Relaxed surfaces of MgTi2O5 (Cmcm)

Miller indices refer to the conventional cell with roughly a = 3.7 Å, b = 9.7 Å, c = 10.0 Å. A slab's termination, or an adsorbate's site, needn't be the most stable one. Unless it was free, the lattice is the bulk crystal's, which may come from another functional.

A (110) slab (6 Mg, 30 O and 12 Ti atoms), relaxed in RPBE:
48
Lattice="5.2994 0 0 0 10.2371 0 0 0 23.9651" pbc="T T F"
O 1.235 5.626 7.404
O 1.235 9.73 7.404
O 2.153 2.559 7.568
Mg 2.197 7.678 7.806
O 3.627 6.248 7.987
O 3.627 9.108 7.987
Ti 2.621 0.765 8.108
Ti 2.621 4.353 8.108
O 4.407 1.129 8.62
O 4.407 3.99 8.62
Ti 5.208 5.771 8.715
Ti 5.208 9.584 8.715
O 0.655 7.678 9.138
Mg 0.39 2.559 9.242
O 1.677 0.83 9.641
O 1.677 4.289 9.641
O 5.021 5.69 10.807
O 5.021 9.666 10.807
Mg 0.839 7.678 11.166
O 0.565 2.559 11.335
Ti 1.355 0.705 11.663
Ti 1.355 4.414 11.663
O 2.229 6.252 11.663
O 2.229 9.104 11.663
O 3.002 1.133 12.302
O 3.002 3.985 12.302
Ti 3.877 5.824 12.302
Ti 3.877 9.532 12.302
O 4.666 7.678 12.63
Mg 4.393 2.559 12.799
O 0.21 0.571 13.158
O 0.21 4.547 13.158
O 3.554 5.948 14.324
O 3.554 9.407 14.324
Mg 4.841 7.678 14.723
O 4.577 2.559 14.827
Ti 0.024 0.653 15.25
Ti 0.024 4.466 15.25
O 0.825 6.247 15.345
O 0.825 9.108 15.345
Ti 2.611 5.884 15.857
Ti 2.611 9.472 15.857
O 1.605 1.129 15.978
O 1.605 3.989 15.978
Mg 3.035 2.559 16.159
O 3.078 7.678 16.397
O 3.996 0.508 16.561
O 3.996 4.611 16.561

A (110) slab with H added as an adsorbate (1 H, 12 Mg, 60 O and 24 Ti atoms, net moment 1 μB), relaxed in RPBE with the first 48 atoms held:
97
Lattice="-10.5987 0 0 -5.2994 -10.2371 0 0 0 23.9651" pbc="T T F"
O -9.364 -4.611 6.154
O -4.064 -4.611 6.154
O -9.364 -0.508 6.154
O -4.064 -0.508 6.154
O -13.745 -7.678 6.318
O -8.446 -7.678 6.318
Mg -8.402 -2.559 6.556
Mg -3.103 -2.559 6.556
O -12.271 -3.989 6.737
O -6.972 -3.989 6.737
O -6.972 -1.129 6.737
O -1.673 -1.129 6.737
Ti -13.278 -9.472 6.858
Ti -7.978 -9.472 6.858
Ti -13.278 -5.884 6.858
Ti -7.978 -5.884 6.858
O -11.491 -9.108 7.37
O -6.192 -9.108 7.37
O -11.491 -6.247 7.37
O -6.192 -6.247 7.37
Ti -10.691 -4.466 7.465
Ti -5.391 -4.466 7.465
Ti -10.691 -0.653 7.465
Ti -5.391 -0.653 7.465
O -9.944 -2.559 7.888
O -4.645 -2.559 7.888
Mg -10.208 -7.678 7.992
Mg -4.909 -7.678 7.992
O -14.221 -9.407 8.391
O -8.922 -9.407 8.391
O -8.922 -5.948 8.391
O -3.622 -5.948 8.391
O -10.877 -4.547 9.557
O -5.578 -4.547 9.557
O -10.877 -0.571 9.557
O -5.578 -0.571 9.557
Mg -9.76 -2.559 9.916
Mg -4.461 -2.559 9.916
O -10.033 -7.678 10.085
O -4.734 -7.678 10.085
Ti -14.543 -9.532 10.413
Ti -9.244 -9.532 10.413
Ti -9.244 -5.824 10.413
Ti -3.944 -5.824 10.413
O -8.369 -3.985 10.413
O -3.07 -3.985 10.413
O -8.369 -1.133 10.413
O -3.07 -1.133 10.413
Ti -12.018 -4.407 11.044
Ti -6.726 -0.715 11.047
Ti -1.433 -0.693 11.045
O -12.887 -9.112 11.056
O -7.59 -9.105 11.056
O -12.908 -6.255 11.057
O -7.593 -6.241 11.081
Ti -6.73 -4.42 11.056
O -11.232 -2.576 11.381
O -5.923 -2.531 11.408
Mg -11.522 -7.661 11.547
Mg -6.207 -7.678 11.538
O -5.091 -9.666 11.923
O -10.426 -5.715 11.94
O -5.103 -5.686 11.933
O -10.372 -9.676 11.954
O -12.373 -4.294 13.085
O -7.073 -4.233 13.092
O -1.79 -0.856 13.069
O -7.033 -0.775 13.146
Mg -11.113 -2.573 13.454
Mg -5.758 -2.516 13.494
O -11.391 -7.744 13.613
O -6.01 -7.712 13.58
Ti -10.509 -9.535 13.878
Ti -5.303 -9.541 13.98
Ti -10.611 -5.733 13.963
Ti -5.287 -5.711 13.972
O -9.8 -1.161 14.038
O -9.824 -3.973 14.13
O -4.502 -3.961 14.14
O -4.519 -1.107 14.276
O -8.938 -9.046 14.56
Ti -8.026 -4.356 14.612
Ti -2.693 -4.358 14.628
Ti -8.106 -0.821 14.596
Ti -2.678 -0.78 14.623
O -14.273 -9.159 14.733
O -9.028 -6.229 14.684
O -3.74 -6.243 14.719
Mg -12.91 -7.628 14.928
Mg -7.562 -7.603 14.863
O -2.202 -2.57 15.161
O -7.595 -2.547 15.214
O -6.595 -9.761 15.319
O -11.955 -5.649 15.314
O -6.645 -5.649 15.286
O -11.884 -9.667 15.535
H -11.416 -10.005 16.315

A (110) slab with H added as an adsorbate (1 H, 12 Mg, 60 O and 24 Ti atoms, net moment 1 μB), relaxed in RPBE with the first 48 atoms held:
97
Lattice="-10.5987 0 0 -5.2994 -10.2371 0 0 0 23.9651" pbc="T T F"
O -9.364 -4.611 6.154
O -4.064 -4.611 6.154
O -9.364 -0.508 6.154
O -4.064 -0.508 6.154
O -13.745 -7.678 6.318
O -8.446 -7.678 6.318
Mg -8.402 -2.559 6.556
Mg -3.103 -2.559 6.556
O -12.271 -3.989 6.737
O -6.972 -3.989 6.737
O -6.972 -1.129 6.737
O -1.673 -1.129 6.737
Ti -13.278 -9.472 6.858
Ti -7.978 -9.472 6.858
Ti -13.278 -5.884 6.858
Ti -7.978 -5.884 6.858
O -11.491 -9.108 7.37
O -6.192 -9.108 7.37
O -11.491 -6.247 7.37
O -6.192 -6.247 7.37
Ti -10.691 -4.466 7.465
Ti -5.391 -4.466 7.465
Ti -10.691 -0.653 7.465
Ti -5.391 -0.653 7.465
O -9.944 -2.559 7.888
O -4.645 -2.559 7.888
Mg -10.208 -7.678 7.992
Mg -4.909 -7.678 7.992
O -14.221 -9.407 8.391
O -8.922 -9.407 8.391
O -8.922 -5.948 8.391
O -3.622 -5.948 8.391
O -10.877 -4.547 9.557
O -5.578 -4.547 9.557
O -10.877 -0.571 9.557
O -5.578 -0.571 9.557
Mg -9.76 -2.559 9.916
Mg -4.461 -2.559 9.916
O -10.033 -7.678 10.085
O -4.734 -7.678 10.085
Ti -14.543 -9.532 10.413
Ti -9.244 -9.532 10.413
Ti -9.244 -5.824 10.413
Ti -3.944 -5.824 10.413
O -8.369 -3.985 10.413
O -3.07 -3.985 10.413
O -8.369 -1.133 10.413
O -3.07 -1.133 10.413
Ti -12.023 -4.415 11.046
Ti -6.719 -4.412 11.046
Ti -6.719 -0.707 11.046
Ti -1.424 -0.703 11.046
O -12.897 -9.106 11.06
O -7.596 -9.111 11.069
O -12.896 -6.244 11.07
O -7.597 -6.249 11.06
O -11.221 -2.559 11.394
O -5.923 -2.559 11.404
Mg -11.514 -7.673 11.534
Mg -6.215 -7.683 11.534
O -10.417 -9.693 11.918
O -5.1 -9.671 11.939
O -10.399 -5.684 11.939
O -5.118 -5.663 11.918
O -12.387 -4.256 13.099
O -7.034 -4.295 13.109
O -1.788 -0.862 13.099
O -7.034 -0.822 13.109
Mg -11.043 -2.559 13.454
Mg -5.756 -2.559 13.501
O -11.329 -7.695 13.571
O -6.029 -7.661 13.571
Ti -10.649 -9.61 13.931
Ti -5.349 -5.745 13.931
Ti -5.271 -9.567 13.978
Ti -10.57 -5.788 13.978
O -9.801 -3.991 14.151
O -4.498 -3.981 14.211
O -9.801 -1.127 14.151
O -4.499 -1.136 14.213
O -8.974 -9.08 14.54
O -3.675 -6.274 14.543
Ti -2.738 -4.537 14.581
Ti -8.001 -4.352 14.636
Ti -8.001 -0.766 14.636
Ti -2.738 -0.581 14.58
O -14.314 -9.093 14.727
O -9.014 -6.262 14.727
Mg -12.856 -7.703 14.895
Mg -7.556 -7.652 14.894
O -7.54 -2.559 15.182
O -11.935 -9.705 15.314
O -6.633 -9.666 15.33
O -11.932 -5.689 15.33
O -6.635 -5.65 15.314
O -2.116 -2.559 15.333
H -1.618 -2.559 16.166

A (110) slab with H added as an adsorbate (1 H, 12 Mg, 60 O and 24 Ti atoms, net moment 1 μB), relaxed in RPBE with the first 48 atoms held:
97
Lattice="-10.5987 0 0 -5.2994 -10.2371 0 0 0 23.9651" pbc="T T F"
O -9.364 -4.611 6.154
O -4.064 -4.611 6.154
O -9.364 -0.508 6.154
O -4.064 -0.508 6.154
O -13.745 -7.678 6.318
O -8.446 -7.678 6.318
Mg -8.402 -2.559 6.556
Mg -3.103 -2.559 6.556
O -12.271 -3.989 6.737
O -6.972 -3.989 6.737
O -6.972 -1.129 6.737
O -1.673 -1.129 6.737
Ti -13.278 -9.472 6.858
Ti -7.978 -9.472 6.858
Ti -13.278 -5.884 6.858
Ti -7.978 -5.884 6.858
O -11.491 -9.108 7.37
O -6.192 -9.108 7.37
O -11.491 -6.247 7.37
O -6.192 -6.247 7.37
Ti -10.691 -4.466 7.465
Ti -5.391 -4.466 7.465
Ti -10.691 -0.653 7.465
Ti -5.391 -0.653 7.465
O -9.944 -2.559 7.888
O -4.645 -2.559 7.888
Mg -10.208 -7.678 7.992
Mg -4.909 -7.678 7.992
O -14.221 -9.407 8.391
O -8.922 -9.407 8.391
O -8.922 -5.948 8.391
O -3.622 -5.948 8.391
O -10.877 -4.547 9.557
O -5.578 -4.547 9.557
O -10.877 -0.571 9.557
O -5.578 -0.571 9.557
Mg -9.76 -2.559 9.916
Mg -4.461 -2.559 9.916
O -10.033 -7.678 10.085
O -4.734 -7.678 10.085
Ti -14.543 -9.532 10.413
Ti -9.244 -9.532 10.413
Ti -9.244 -5.824 10.413
Ti -3.944 -5.824 10.413
O -8.369 -3.985 10.413
O -3.07 -3.985 10.413
O -8.369 -1.133 10.413
O -3.07 -1.133 10.413
Ti -6.731 -4.434 11.045
Ti -6.716 -0.712 11.041
Ti -1.428 -0.701 11.039
O -12.89 -9.104 11.052
O -7.591 -9.106 11.056
O -7.592 -6.25 11.06
O -12.9 -6.243 11.065
Ti -12.021 -4.405 11.052
O -11.222 -2.547 11.393
O -5.923 -2.545 11.397
Mg -11.523 -7.653 11.52
Mg -6.21 -7.672 11.542
O -5.098 -9.668 11.939
O -10.421 -5.697 11.939
O -5.101 -5.704 11.929
O -10.382 -9.727 11.955
O -12.349 -4.256 13.086
O -7.089 -4.269 13.075
O -1.837 -0.856 13.087
O -6.998 -0.775 13.116
Mg -5.828 -2.587 13.455
Mg -11.074 -2.538 13.479
O -11.379 -7.721 13.58
O -6.058 -7.688 13.588
Ti -10.712 -9.491 13.922
Ti -5.251 -9.546 13.954
Ti -5.295 -5.752 13.989
Ti -10.596 -5.684 13.959
O -4.491 -3.977 14.07
O -9.789 -1.106 14.12
O -9.81 -3.952 14.17
O -9.006 -9.181 14.545
Ti -7.994 -4.355 14.623
Ti -2.705 -4.329 14.614
O -4.656 -1.261 14.557
Ti -7.996 -0.747 14.632
O -14.304 -9.048 14.676
O -9.021 -6.245 14.657
Ti -2.604 -0.706 14.675
Mg -7.642 -7.683 14.822
O -3.748 -6.226 14.764
Mg -12.891 -7.614 14.948
O -2.218 -2.552 15.183
O -7.509 -2.537 15.154
O -6.618 -9.756 15.346
O -11.947 -5.645 15.287
O -6.642 -5.61 15.311
O -11.962 -9.704 15.356
H -5.018 -1.378 15.452
